Relaxed structures from a DFT study of I on Se's site in free-standing monolayer 2H-MoSe2

They can include metastable forms and reference structures, such as a clean host or a free molecule. Learned potentials proposed many of the starting structures, and made any amorphous part.

A slab (IMo36Se71, charge +2, net moment 1 μB), relaxed in r2SCAN+rVV10:
108
Lattice="19.822 0 0 -9.911 17.1663 0 0 0 19" pbc="T T F"
Se 9.909 7.629 7.646
Se 3.287 1.92 7.718
Se 6.601 1.907 7.666
Se 9.91 1.908 7.651
Se 13.224 1.911 7.663
Se 16.538 1.917 7.715
Se -1.651 4.748 7.715
Se 1.654 4.745 7.715
Se 4.95 4.766 7.673
Se 8.259 4.769 7.652
Se 11.566 4.766 7.65
Se 14.869 4.767 7.675
Se -3.301 7.62 7.663
Se -0.001 7.609 7.68
Se 3.305 7.624 7.666
Se 6.608 7.625 7.651
Se 13.218 7.629 7.651
Se -4.958 10.49 7.651
Se -1.65 10.485 7.656
Se 1.653 10.482 7.654
Se 4.955 10.491 7.65
Se 8.263 10.493 7.65
Se 11.563 10.489 7.652
Se -6.611 13.358 7.665
Se -3.31 13.353 7.657
Se -0.002 13.352 7.651
Se 3.311 13.356 7.654
Se 6.615 13.354 7.665
Se 9.91 13.356 7.673
Se -8.278 16.22 7.719
Se -4.976 16.223 7.679
Se -1.656 16.217 7.656
Se 1.658 16.213 7.656
Se 4.973 16.223 7.681
Se 8.281 16.223 7.715
Se -0.001 1.907 7.82
Mo 9.914 0.002 9.312
Mo 13.212 0.006 9.324
Mo 4.973 2.868 9.345
Mo 8.261 2.863 9.314
Mo 11.561 2.86 9.314
Mo 14.855 2.863 9.344
Mo 3.313 5.731 9.344
Mo 6.61 5.722 9.318
Mo 9.915 5.723 9.308
Mo 13.206 5.727 9.318
Mo 16.509 5.732 9.344
Mo -4.954 8.584 9.314
Mo -1.657 8.583 9.324
Mo 1.654 8.582 9.324
Mo 4.964 8.587 9.313
Mo 8.258 8.584 9.308
Mo 11.562 8.578 9.308
Mo -6.608 11.442 9.314
Mo -3.305 11.44 9.312
Mo 0.004 11.444 9.312
Mo 3.302 11.446 9.311
Mo 6.608 11.436 9.313
Mo 9.913 11.439 9.318
Mo -4.955 14.306 9.326
Mo -1.654 14.307 9.312
Mo 1.653 14.301 9.311
Mo 4.959 14.302 9.324
Mo 8.257 14.294 9.344
Mo 11.566 14.286 9.345
Mo -3.305 17.164 9.326
Mo 3.301 0.002 9.367
Mo 16.524 -0.001 9.364
Mo 1.689 2.883 9.419
Mo 18.129 2.884 9.417
Mo 0.004 5.718 9.364
Mo 9.91 17.122 9.419
Se 3.373 1.907 11.033
Se 6.633 1.904 10.988
Se 9.91 1.908 10.973
Se 13.192 1.908 10.988
Se 16.452 1.902 11.033
Se -1.681 4.829 11.032
Se 1.684 4.827 11.034
Se 4.978 4.783 10.997
Se 8.269 4.773 10.972
Se 11.556 4.768 10.973
Se 14.842 4.783 10.994
Se -3.314 7.649 10.989
Se 6.615 7.632 10.973
Se 9.909 7.629 10.968
Se 13.211 7.635 10.973
Se -0.001 7.651 10.995
Se 3.318 7.653 10.985
Se -4.957 10.49 10.973
Se -1.65 10.498 10.974
Se 1.654 10.495 10.975
Se 4.954 10.492 10.972
Se 8.26 10.483 10.973
Se 11.565 10.479 10.972
Se -6.592 13.331 10.988
Se -3.298 13.345 10.975
Se 3.3 13.349 10.975
Se 6.596 13.327 10.985
Se 9.909 13.324 10.997
Se -0.002 13.352 10.97
Se -8.223 16.153 11.032
Se -4.939 16.203 10.999
Se -1.644 16.211 10.975
Se 1.647 16.207 10.974
Se 4.936 16.202 10.994
Se 8.224 16.156 11.035
I -0.002 1.908 11.354

A slab (IMo36Se71, charge +1), relaxed in r2SCAN+rVV10:
108
Lattice="19.822 0 0 -9.911 17.1663 0 0 0 19" pbc="T T F"
Se 3.287 1.919 7.718
Se 6.602 1.909 7.669
Se 9.911 1.907 7.655
Se 13.221 1.909 7.667
Se 16.536 1.919 7.717
Se -1.653 4.748 7.716
Se 1.654 4.748 7.718
Se 4.954 4.766 7.677
Se 8.259 4.768 7.656
Se 11.564 4.769 7.655
Se 14.869 4.767 7.677
Se -3.303 7.623 7.667
Se 0.001 7.609 7.682
Se 3.304 7.623 7.667
Se 6.608 7.627 7.655
Se 9.912 7.629 7.651
Se 13.215 7.628 7.655
Se -4.956 10.49 7.655
Se -1.652 10.484 7.659
Se 1.653 10.484 7.658
Se 4.957 10.489 7.654
Se 8.262 10.49 7.655
Se 11.562 10.491 7.656
Se -6.612 13.354 7.669
Se -3.309 13.354 7.66
Se 0 13.351 7.655
Se 3.31 13.354 7.658
Se 6.613 13.354 7.667
Se 9.912 13.354 7.677
Se -8.277 16.22 7.719
Se -4.973 16.222 7.684
Se -1.658 16.215 7.66
Se 1.657 16.215 7.659
Se 4.974 16.221 7.682
Se 8.279 16.22 7.717
Se 0.001 1.907 7.817
Mo 6.609 0.002 9.328
Mo 9.911 0 9.314
Mo 13.214 0.002 9.325
Mo 4.971 2.866 9.346
Mo 8.264 2.863 9.317
Mo 11.56 2.863 9.316
Mo 14.852 2.865 9.344
Mo 3.316 5.732 9.345
Mo 6.614 5.725 9.32
Mo 9.912 5.723 9.311
Mo 13.209 5.725 9.32
Mo 16.507 5.733 9.344
Mo -1.654 8.582 9.326
Mo 1.655 8.583 9.325
Mo 4.96 8.584 9.315
Mo 8.261 8.582 9.311
Mo 11.562 8.582 9.311
Mo 14.863 8.584 9.316
Mo -3.304 11.443 9.314
Mo 0.001 11.443 9.313
Mo 3.306 11.443 9.313
Mo 6.609 11.438 9.315
Mo 9.911 11.437 9.32
Mo 13.215 11.439 9.317
Mo -4.957 14.303 9.328
Mo -1.652 14.305 9.315
Mo 1.653 14.305 9.313
Mo 4.958 14.302 9.325
Mo 8.257 14.29 9.345
Mo 11.567 14.289 9.346
Mo 3.3 0.002 9.367
Mo 16.523 0.001 9.364
Mo 1.69 2.883 9.416
Mo 18.132 2.883 9.415
Mo 0 5.718 9.364
Mo 9.911 17.122 9.417
Se 3.37 1.906 11.032
Se 6.633 1.907 10.988
Se 9.912 1.907 10.973
Se 13.19 1.906 10.986
Se 16.452 1.905 11.03
Se -1.683 4.827 11.03
Se 1.684 4.828 11.03
Se 4.98 4.783 10.996
Se 8.268 4.771 10.974
Se 11.556 4.771 10.973
Se 14.843 4.782 10.995
Se 0.001 7.65 10.994
Se 6.615 7.634 10.973
Se 9.912 7.629 10.969
Se 13.208 7.634 10.974
Se -3.316 7.651 10.987
Se 3.317 7.652 10.987
Se -4.955 10.489 10.973
Se -1.652 10.496 10.975
Se 1.653 10.497 10.974
Se 4.956 10.49 10.972
Se 8.258 10.481 10.973
Se 11.564 10.481 10.974
Se -6.594 13.328 10.988
Se -3.298 13.347 10.976
Se 3.299 13.347 10.974
Se 6.595 13.329 10.986
Se 9.911 13.322 10.996
Se 0.001 13.351 10.971
Se -8.224 16.155 11.031
Se -4.938 16.202 10.997
Se -1.645 16.209 10.976
Se 1.647 16.209 10.974
Se 4.939 16.201 10.994
Se 8.224 16.155 11.031
I -0.001 1.908 11.349

A slab (IMo36Se71, net moment 1 μB), relaxed in r2SCAN+rVV10:
108
Lattice="19.822 0 0 -9.911 17.1663 0 0 0 19" pbc="T T F"
Se 3.314 1.894 7.619
Se 6.612 1.902 7.602
Se 9.915 1.904 7.598
Se 13.222 1.907 7.614
Se 1.644 4.779 7.623
Se 4.952 4.765 7.602
Se 8.26 4.766 7.592
Se 11.566 4.767 7.599
Se 14.87 4.764 7.623
Se -3.301 7.624 7.618
Se -0.005 7.62 7.623
Se 3.301 7.634 7.6
Se 6.607 7.63 7.593
Se 9.912 7.63 7.594
Se 13.216 7.627 7.603
Se -4.955 10.491 7.606
Se -1.652 10.488 7.608
Se 1.651 10.49 7.604
Se 4.956 10.495 7.597
Se 8.26 10.493 7.6
Se 11.562 10.493 7.603
Se -6.611 13.356 7.618
Se -3.305 13.352 7.608
Se 0.002 13.352 7.603
Se 3.309 13.356 7.605
Se 6.612 13.358 7.614
Se 9.91 13.357 7.624
Se -4.965 16.212 7.624
Se -1.652 16.211 7.604
Se 1.659 16.214 7.605
Se 4.973 16.222 7.63
Se 16.538 1.917 7.662
Se -1.655 4.75 7.665
Se -8.278 16.221 7.667
Se 8.28 16.226 7.666
Se 0 1.908 7.756
Mo 9.913 -0.001 9.258
Mo 13.213 0 9.273
Mo 16.519 0 9.315
Mo 1.727 2.892 9.275
Mo 4.971 2.857 9.266
Mo 8.265 2.861 9.253
Mo 11.559 2.861 9.26
Mo 14.853 2.862 9.29
Mo -0.008 5.732 9.302
Mo 3.311 5.736 9.264
Mo 6.611 5.723 9.25
Mo 9.91 5.722 9.251
Mo 13.208 5.723 9.265
Mo 16.504 5.731 9.291
Mo -1.652 8.59 9.273
Mo 1.653 8.588 9.265
Mo 4.958 8.587 9.253
Mo 8.259 8.582 9.251
Mo 11.561 8.582 9.256
Mo 14.863 8.585 9.264
Mo -3.302 11.445 9.264
Mo 0.001 11.446 9.262
Mo 3.305 11.446 9.258
Mo 6.606 11.44 9.26
Mo 9.909 11.438 9.265
Mo 13.215 11.44 9.264
Mo -4.949 14.301 9.273
Mo -1.649 14.304 9.262
Mo 1.653 14.305 9.261
Mo 4.955 14.303 9.273
Mo 8.254 14.292 9.291
Mo 11.565 14.29 9.292
Mo -6.601 17.157 9.303
Mo -3.298 17.164 9.266
Mo 18.123 2.877 9.364
Mo 9.905 17.123 9.369
Se 3.35 1.912 10.948
Se 6.624 1.909 10.919
Se 9.909 1.907 10.915
Se 13.19 1.906 10.932
Se 1.682 4.8 10.94
Se 4.968 4.775 10.914
Se 8.26 4.77 10.908
Se 11.552 4.77 10.915
Se 14.843 4.779 10.94
Se 3.314 7.641 10.918
Se 6.61 7.629 10.908
Se 9.908 7.627 10.909
Se 13.207 7.633 10.918
Se -3.313 7.65 10.932
Se 0.004 7.652 10.938
Se -4.955 10.49 10.921
Se -1.65 10.499 10.925
Se 1.655 10.496 10.919
Se 4.955 10.487 10.914
Se 8.256 10.48 10.915
Se 11.562 10.482 10.918
Se -6.593 13.332 10.933
Se -3.294 13.348 10.925
Se 3.299 13.347 10.921
Se 6.594 13.33 10.932
Se 9.909 13.326 10.941
Se 0.002 13.352 10.919
Se -4.933 16.204 10.938
Se -1.645 16.211 10.919
Se 1.646 16.21 10.921
Se 4.936 16.201 10.943
Se 16.453 1.902 10.981
Se -1.679 4.826 10.97
Se -8.22 16.161 10.972
Se 8.223 16.158 10.98
I -0.054 1.877 11.408

A slab (IMo36Se71, net moment 1 μB), relaxed in r2SCAN+rVV10:
108
Lattice="19.822 0 0 -9.911 17.1663 0 0 0 19" pbc="T T F"
Se 6.599 1.907 7.615
Se 9.907 1.904 7.598
Se 13.212 1.902 7.6
Se 16.514 1.894 7.623
Se -1.646 4.784 7.618
Se 4.95 4.764 7.625
Se 8.256 4.767 7.6
Se 11.562 4.767 7.592
Se 14.871 4.767 7.602
Se -3.301 7.635 7.602
Se 0.006 7.621 7.624
Se 3.301 7.623 7.619
Se 6.605 7.627 7.604
Se 9.91 7.63 7.594
Se 13.216 7.631 7.592
Se -4.955 10.495 7.598
Se -1.65 10.491 7.604
Se 1.652 10.489 7.609
Se 4.955 10.49 7.607
Se 8.26 10.492 7.604
Se 11.562 10.493 7.6
Se -6.611 13.357 7.615
Se -3.308 13.357 7.606
Se -0.001 13.352 7.604
Se 3.305 13.352 7.609
Se 6.611 13.355 7.619
Se 9.913 13.356 7.624
Se -4.973 16.222 7.631
Se -1.659 16.214 7.606
Se 1.653 16.211 7.604
Se 4.966 16.212 7.623
Se 3.281 1.918 7.667
Se 1.654 4.747 7.668
Se -8.277 16.223 7.663
Se 8.276 16.217 7.665
Se -0.001 1.905 7.758
Mo 13.212 5.724 9.25
Mo 3.303 0 9.316
Mo 6.609 0 9.274
Mo 9.909 -0.001 9.259
Mo 13.21 -0.002 9.266
Mo 4.969 2.862 9.292
Mo 8.263 2.861 9.26
Mo 11.558 2.861 9.252
Mo 14.851 2.86 9.263
Mo 18.106 2.911 9.276
Mo -3.308 5.737 9.266
Mo 0.004 5.731 9.303
Mo 3.316 5.73 9.293
Mo 6.613 5.723 9.266
Mo 9.912 5.722 9.251
Mo -4.958 8.588 9.253
Mo -1.653 8.589 9.266
Mo 1.652 8.59 9.274
Mo 4.959 8.584 9.265
Mo 8.261 8.581 9.256
Mo 11.564 8.582 9.251
Mo -6.606 11.44 9.26
Mo -3.304 11.446 9.259
Mo -0.001 11.446 9.263
Mo 3.302 11.445 9.265
Mo 6.607 11.439 9.265
Mo 9.913 11.437 9.266
Mo -8.253 14.292 9.291
Mo -4.955 14.303 9.274
Mo -1.653 14.306 9.262
Mo 1.65 14.305 9.263
Mo 4.95 14.301 9.274
Mo 8.259 14.288 9.292
Mo 6.603 17.153 9.303
Mo 1.692 2.876 9.37
Mo 9.92 17.115 9.365
Se 6.632 1.906 10.933
Se 9.915 1.908 10.914
Se 13.2 1.91 10.918
Se 16.477 1.917 10.939
Se -1.679 4.806 10.949
Se 4.979 4.779 10.941
Se 8.27 4.77 10.916
Se 11.563 4.77 10.907
Se 14.854 4.775 10.913
Se -3.314 7.643 10.919
Se 6.615 7.632 10.919
Se 9.915 7.627 10.909
Se 13.213 7.629 10.908
Se -0.004 7.652 10.938
Se 3.313 7.65 10.934
Se -4.954 10.488 10.915
Se -1.654 10.497 10.92
Se 1.65 10.499 10.926
Se 4.955 10.49 10.922
Se 8.26 10.481 10.919
Se 11.567 10.479 10.916
Se -6.594 13.33 10.932
Se -3.298 13.347 10.922
Se 3.295 13.348 10.926
Se 6.594 13.332 10.933
Se 9.914 13.325 10.941
Se -0.002 13.353 10.92
Se -4.936 16.201 10.944
Se -1.645 16.21 10.922
Se 1.646 16.212 10.919
Se 4.934 16.204 10.939
Se 3.369 1.903 10.981
Se 1.677 4.827 10.973
Se -8.223 16.158 10.982
Se 8.222 16.159 10.972
I 0.053 1.875 11.408

A slab (IMo36Se71, charge +1), relaxed in HSE06:
108
Lattice="19.6876 0 0 -9.8438 17.05 0 0 0 19" pbc="T T F"
Se 3.265 1.907 7.73
Se 6.558 1.897 7.681
Se 9.844 1.895 7.669
Se 13.13 1.897 7.682
Se 16.423 1.907 7.732
Se -1.643 4.715 7.731
Se 1.643 4.715 7.731
Se 4.92 4.735 7.689
Se 8.202 4.737 7.668
Se 11.485 4.737 7.668
Se 14.768 4.735 7.69
Se -3.281 7.572 7.682
Se 0 7.558 7.697
Se 3.281 7.572 7.681
Se 6.563 7.577 7.668
Se 9.844 7.578 7.663
Se 13.125 7.577 7.668
Se -4.922 10.419 7.668
Se -1.64 10.413 7.673
Se 1.641 10.413 7.673
Se 4.923 10.419 7.669
Se 8.204 10.42 7.668
Se 11.483 10.42 7.668
Se -6.567 13.264 7.681
Se -3.286 13.264 7.673
Se 0 13.261 7.67
Se 3.286 13.264 7.673
Se 6.567 13.264 7.682
Se 9.844 13.264 7.689
Se -8.222 16.111 7.731
Se -4.938 16.112 7.696
Se -1.645 16.106 7.673
Se 1.646 16.106 7.673
Se 4.939 16.113 7.697
Se 8.222 16.111 7.731
Se 0 1.894 7.827
Mo 6.564 0.003 9.332
Mo 9.844 0.001 9.321
Mo 13.124 0.003 9.334
Mo 8.207 2.844 9.322
Mo 11.481 2.844 9.322
Mo 6.569 5.687 9.326
Mo 9.844 5.685 9.316
Mo 13.119 5.687 9.326
Mo -1.644 8.525 9.333
Mo 1.644 8.525 9.333
Mo 4.926 8.527 9.322
Mo 8.205 8.524 9.317
Mo 11.483 8.524 9.316
Mo 14.762 8.527 9.322
Mo -3.282 11.366 9.321
Mo 0 11.366 9.321
Mo 3.282 11.366 9.321
Mo 6.563 11.362 9.322
Mo 9.844 11.36 9.326
Mo 13.125 11.362 9.322
Mo -4.923 14.206 9.333
Mo -1.641 14.209 9.321
Mo 1.642 14.209 9.321
Mo 4.923 14.206 9.333
Mo 3.278 0.002 9.371
Mo 16.411 0.002 9.372
Mo 4.937 2.846 9.351
Mo 14.751 2.846 9.352
Mo 1.678 2.863 9.421
Mo 18.01 2.863 9.422
Mo 0 5.678 9.372
Mo 3.293 5.694 9.351
Mo 16.395 5.694 9.352
Mo 8.2 14.194 9.351
Mo 11.488 14.193 9.351
Mo 9.844 17.007 9.421
Se 3.349 1.892 11.029
Se 6.588 1.894 10.986
Se 9.844 1.895 10.973
Se 13.099 1.895 10.987
Se 16.339 1.893 11.031
Se 8.212 4.74 10.972
Se 11.476 4.74 10.973
Se -1.672 4.795 11.031
Se 1.673 4.795 11.03
Se 4.947 4.75 10.994
Se 14.741 4.751 10.994
Se -3.294 7.6 10.987
Se 0 7.598 10.995
Se 3.294 7.6 10.987
Se 6.57 7.583 10.972
Se 9.844 7.578 10.967
Se 13.118 7.584 10.972
Se -4.922 10.419 10.972
Se -1.641 10.426 10.975
Se 1.641 10.426 10.975
Se 4.922 10.419 10.973
Se 8.202 10.411 10.972
Se 11.486 10.411 10.972
Se -6.55 13.239 10.986
Se 6.55 13.239 10.987
Se 9.844 13.233 10.994
Se -3.276 13.257 10.975
Se 0 13.261 10.971
Se 3.276 13.257 10.975
Se -8.167 16.046 11.029
Se 8.168 16.046 11.03
Se -4.904 16.093 10.994
Se -1.634 16.1 10.975
Se 1.634 16.1 10.975
Se 4.904 16.092 10.995
I 0 1.894 11.337

A slab (IMo36Se71, net moment 1 μB), relaxed in HSE06:
108
Lattice="19.6876 0 0 -9.8438 17.05 0 0 0 19" pbc="T T F"
Se 3.296 1.875 7.618
Se 6.568 1.887 7.605
Se 9.849 1.891 7.603
Se 13.133 1.895 7.62
Se 4.917 4.732 7.605
Se 8.204 4.734 7.597
Se 11.487 4.735 7.606
Se 14.769 4.733 7.629
Se 1.628 4.755 7.622
Se -3.28 7.573 7.625
Se -0.008 7.572 7.627
Se 3.278 7.586 7.603
Se 6.561 7.579 7.597
Se 9.844 7.578 7.6
Se 13.126 7.576 7.61
Se -4.922 10.42 7.612
Se -1.641 10.418 7.614
Se 1.639 10.421 7.609
Se 4.922 10.425 7.602
Se 8.204 10.422 7.605
Se 11.484 10.421 7.61
Se -6.566 13.265 7.625
Se -3.282 13.261 7.614
Se 0.002 13.262 7.609
Se 3.287 13.267 7.611
Se 6.567 13.268 7.619
Se 9.844 13.266 7.63
Se -4.93 16.099 7.628
Se -1.64 16.1 7.609
Se 1.649 16.104 7.611
Se 4.941 16.114 7.635
Se 16.43 1.907 7.672
Se -1.646 4.718 7.674
Se -8.223 16.11 7.675
Se 8.227 16.119 7.674
Se 0 1.896 7.751
Mo 6.565 5.684 9.246
Mo 9.842 5.683 9.249
Mo 4.923 8.53 9.25
Mo 8.202 8.523 9.249
Mo 9.847 -0.001 9.257
Mo 13.124 0.001 9.271
Mo 16.407 0.001 9.314
Mo 4.938 2.835 9.259
Mo 8.209 2.84 9.25
Mo 11.481 2.841 9.258
Mo 14.751 2.844 9.289
Mo 1.715 2.874 9.26
Mo -0.014 5.699 9.301
Mo 3.286 5.7 9.257
Mo 13.118 5.685 9.265
Mo 16.391 5.693 9.291
Mo -1.642 8.533 9.273
Mo 1.642 8.531 9.263
Mo 11.482 8.523 9.255
Mo 14.761 8.528 9.264
Mo -3.28 11.367 9.264
Mo 0.001 11.369 9.261
Mo 3.282 11.369 9.256
Mo 6.561 11.364 9.258
Mo 9.842 11.36 9.264
Mo 13.125 11.362 9.264
Mo -4.916 14.203 9.273
Mo -1.638 14.207 9.261
Mo 1.643 14.209 9.259
Mo 4.922 14.207 9.271
Mo 8.198 14.195 9.289
Mo 11.486 14.192 9.292
Mo -6.555 17.034 9.301
Mo -3.275 17.048 9.263
Mo 18.007 2.859 9.366
Mo 9.842 17.012 9.369
Se 3.324 1.899 10.933
Se 6.578 1.896 10.908
Se 9.841 1.894 10.905
Se 13.101 1.893 10.923
Se 4.931 4.741 10.899
Se 8.202 4.737 10.898
Se 11.472 4.737 10.907
Se 14.741 4.747 10.933
Se 1.668 4.765 10.925
Se -3.292 7.6 10.925
Se 0.003 7.604 10.93
Se 3.291 7.589 10.908
Se 6.563 7.576 10.897
Se 9.839 7.575 10.901
Se 13.116 7.581 10.911
Se -4.922 10.42 10.914
Se -1.639 10.429 10.917
Se 1.644 10.426 10.91
Se 4.921 10.416 10.905
Se 8.198 10.408 10.906
Se 11.483 10.41 10.911
Se -6.549 13.241 10.925
Se 6.549 13.24 10.923
Se 9.841 13.235 10.933
Se -3.272 13.258 10.917
Se 0.003 13.262 10.911
Se 3.277 13.257 10.912
Se -4.897 16.092 10.93
Se -1.633 16.102 10.91
Se 1.636 16.1 10.912
Se 4.903 16.092 10.934
Se 16.342 1.891 10.97
Se -1.666 4.798 10.964
Se 8.169 16.049 10.969
Se -8.162 16.052 10.964
I -0.069 1.857 11.403

A slab (IMo36Se71, charge -1, net moment 2 μB), relaxed in r2SCAN+rVV10:
108
Lattice="19.822 0 0 -9.911 17.1663 0 0 0 19" pbc="T T F"
Se 9.911 7.629 7.55
Se 3.305 1.9 7.59
Se 6.607 1.901 7.566
Se 9.911 1.902 7.557
Se 13.216 1.902 7.566
Se 16.519 1.901 7.592
Se -1.647 4.773 7.59
Se 1.646 4.772 7.591
Se 4.949 4.764 7.568
Se 8.257 4.765 7.553
Se 11.565 4.765 7.554
Se 14.873 4.764 7.569
Se -3.298 7.631 7.566
Se 0 7.625 7.578
Se 3.299 7.631 7.565
Se 6.604 7.628 7.553
Se 13.218 7.629 7.554
Se -4.951 10.493 7.557
Se -1.649 10.491 7.562
Se 1.65 10.491 7.562
Se 4.952 10.493 7.556
Se 8.259 10.493 7.554
Se 11.565 10.493 7.554
Se -6.603 13.355 7.566
Se -3.301 13.353 7.563
Se 0 13.351 7.562
Se 3.302 13.353 7.562
Se 6.604 13.355 7.566
Se 9.912 13.359 7.569
Se -8.253 16.214 7.591
Se -4.959 16.214 7.579
Se -1.652 16.21 7.563
Se 1.653 16.21 7.562
Se 4.96 16.215 7.578
Se 8.255 16.216 7.592
Se 0 1.907 7.708
Mo 4.969 2.858 9.231
Mo 8.264 2.86 9.213
Mo 11.558 2.86 9.213
Mo 14.854 2.859 9.231
Mo -3.308 5.734 9.231
Mo 3.308 5.734 9.23
Mo 6.61 5.723 9.212
Mo 9.911 5.721 9.207
Mo 13.212 5.724 9.213
Mo -4.957 8.588 9.214
Mo -1.65 8.594 9.226
Mo 1.651 8.593 9.225
Mo 4.957 8.587 9.213
Mo 8.259 8.583 9.206
Mo 11.564 8.583 9.207
Mo -6.604 11.44 9.214
Mo -3.3 11.446 9.218
Mo 0 11.446 9.219
Mo 3.301 11.446 9.217
Mo 6.605 11.44 9.213
Mo 9.911 11.44 9.213
Mo -8.251 14.295 9.232
Mo -4.945 14.301 9.226
Mo -1.649 14.304 9.22
Mo 1.65 14.304 9.22
Mo 4.946 14.301 9.225
Mo 8.252 14.294 9.231
Mo -3.295 17.159 9.226
Mo 0 17.162 9.218
Mo 3.296 17.159 9.226
Mo 1.724 2.9 9.263
Mo 18.101 2.905 9.266
Mo -0.001 5.738 9.257
Mo 9.914 17.084 9.266
Mo -6.593 17.157 9.257
Mo 6.593 17.158 9.257
Se 3.352 1.907 10.912
Se 6.625 1.905 10.879
Se 9.911 1.907 10.871
Se 13.198 1.905 10.879
Se 16.471 1.907 10.911
Se -1.675 4.812 10.913
Se 1.675 4.809 10.91
Se 4.968 4.776 10.879
Se 8.263 4.77 10.866
Se 11.559 4.77 10.866
Se 14.853 4.776 10.88
Se -3.31 7.645 10.879
Se 3.311 7.644 10.879
Se 6.611 7.631 10.866
Se 9.911 7.629 10.862
Se 13.211 7.632 10.867
Se 0.001 7.654 10.893
Se -4.955 10.49 10.871
Se -1.652 10.499 10.879
Se 1.653 10.498 10.879
Se 4.956 10.49 10.871
Se 8.259 10.486 10.866
Se 11.563 10.486 10.867
Se -6.597 13.337 10.88
Se -3.296 13.347 10.88
Se 3.297 13.347 10.879
Se 6.598 13.337 10.879
Se 9.911 13.336 10.88
Se 0.001 13.351 10.877
Se -8.233 16.17 10.913
Se -4.934 16.2 10.894
Se -1.644 16.208 10.879
Se 1.645 16.208 10.879
Se 4.935 16.2 10.894
Se 8.236 16.171 10.911
I -0.003 1.906 11.45

A slab (IMo36Se71, charge -1), relaxed in r2SCAN+rVV10:
108
Lattice="19.822 0 0 -9.911 17.1663 0 0 0 19" pbc="T T F"
Se 3.342 1.893 7.474
Se 6.624 1.9 7.503
Se 9.92 1.903 7.518
Se 13.225 1.902 7.542
Se 1.653 4.796 7.486
Se 4.963 4.771 7.494
Se 8.269 4.768 7.505
Se 11.573 4.766 7.526
Se -3.295 7.611 7.546
Se -0.007 7.616 7.533
Se 3.304 7.644 7.502
Se 6.612 7.638 7.506
Se 9.917 7.634 7.517
Se 13.222 7.627 7.532
Se -4.955 10.492 7.534
Se -1.653 10.487 7.53
Se 1.649 10.493 7.52
Se 4.956 10.499 7.518
Se 8.262 10.502 7.526
Se 11.564 10.5 7.532
Se -3.305 13.349 7.529
Se -6.619 13.37 7.545
Se 0.001 13.35 7.525
Se 3.308 13.358 7.531
Se 6.608 13.362 7.541
Se -4.965 16.21 7.531
Se -1.648 16.206 7.519
Se 1.66 16.211 7.531
Se 16.547 1.91 7.608
Se -1.652 4.72 7.598
Se 14.878 4.757 7.553
Se 9.907 13.371 7.554
Se -8.301 16.242 7.598
Se 4.972 16.222 7.561
Se 8.278 16.238 7.612
Se -0.022 1.899 7.656
Mo 1.738 2.888 9.081
Mo 3.31 5.735 9.149
Mo 3.318 0.028 9.192
Mo 4.971 2.857 9.151
Mo 8.265 2.861 9.165
Mo 11.559 2.858 9.184
Mo 14.849 2.856 9.221
Mo 0.019 5.718 9.197
Mo 6.615 5.725 9.155
Mo 9.913 5.722 9.171
Mo 13.214 5.721 9.192
Mo 16.511 5.718 9.22
Mo -4.953 8.583 9.19
Mo -1.645 8.587 9.193
Mo 1.654 8.585 9.173
Mo 4.957 8.586 9.165
Mo 8.26 8.586 9.171
Mo 11.565 8.585 9.181
Mo -6.606 11.448 9.19
Mo -3.3 11.445 9.188
Mo 0 11.443 9.182
Mo 3.302 11.443 9.179
Mo 6.602 11.442 9.184
Mo 9.91 11.447 9.193
Mo -4.946 14.307 9.191
Mo -1.65 14.304 9.182
Mo 1.65 14.302 9.185
Mo 4.95 14.302 9.203
Mo 8.244 14.291 9.221
Mo 11.557 14.306 9.22
Mo -3.297 17.164 9.172
Mo 0 17.163 9.178
Mo 3.298 17.162 9.202
Mo 19.788 0.004 9.325
Mo 18.144 2.836 9.324
Mo 6.595 17.16 9.257
Se 3.306 1.941 10.825
Se 6.609 1.912 10.823
Se 9.901 1.907 10.832
Se 1.685 4.739 10.812
Se 4.96 4.771 10.801
Se 8.255 4.77 10.82
Se 11.552 4.769 10.838
Se 0.016 7.629 10.843
Se 3.308 7.624 10.823
Se 6.607 7.624 10.82
Se 9.907 7.628 10.83
Se 13.212 7.633 10.843
Se -4.953 10.493 10.844
Se -1.647 10.495 10.848
Se 1.653 10.485 10.834
Se 4.95 10.48 10.833
Se 8.254 10.482 10.837
Se 11.564 10.488 10.843
Se -0.002 13.349 10.84
Se 3.292 13.34 10.845
Se -3.295 13.352 10.847
Se -4.945 16.226 10.84
Se -1.653 16.214 10.834
Se 1.638 16.207 10.845
Se 13.184 1.902 10.862
Se 16.441 1.895 10.922
Se -1.653 4.818 10.889
Se 14.849 4.774 10.87
Se -3.302 7.644 10.855
Se -6.593 13.349 10.854
Se 6.586 13.327 10.864
Se 9.909 13.338 10.87
Se -8.213 16.194 10.886
Se 4.924 16.194 10.88
Se 8.212 16.155 10.921
I -0.178 1.812 11.526
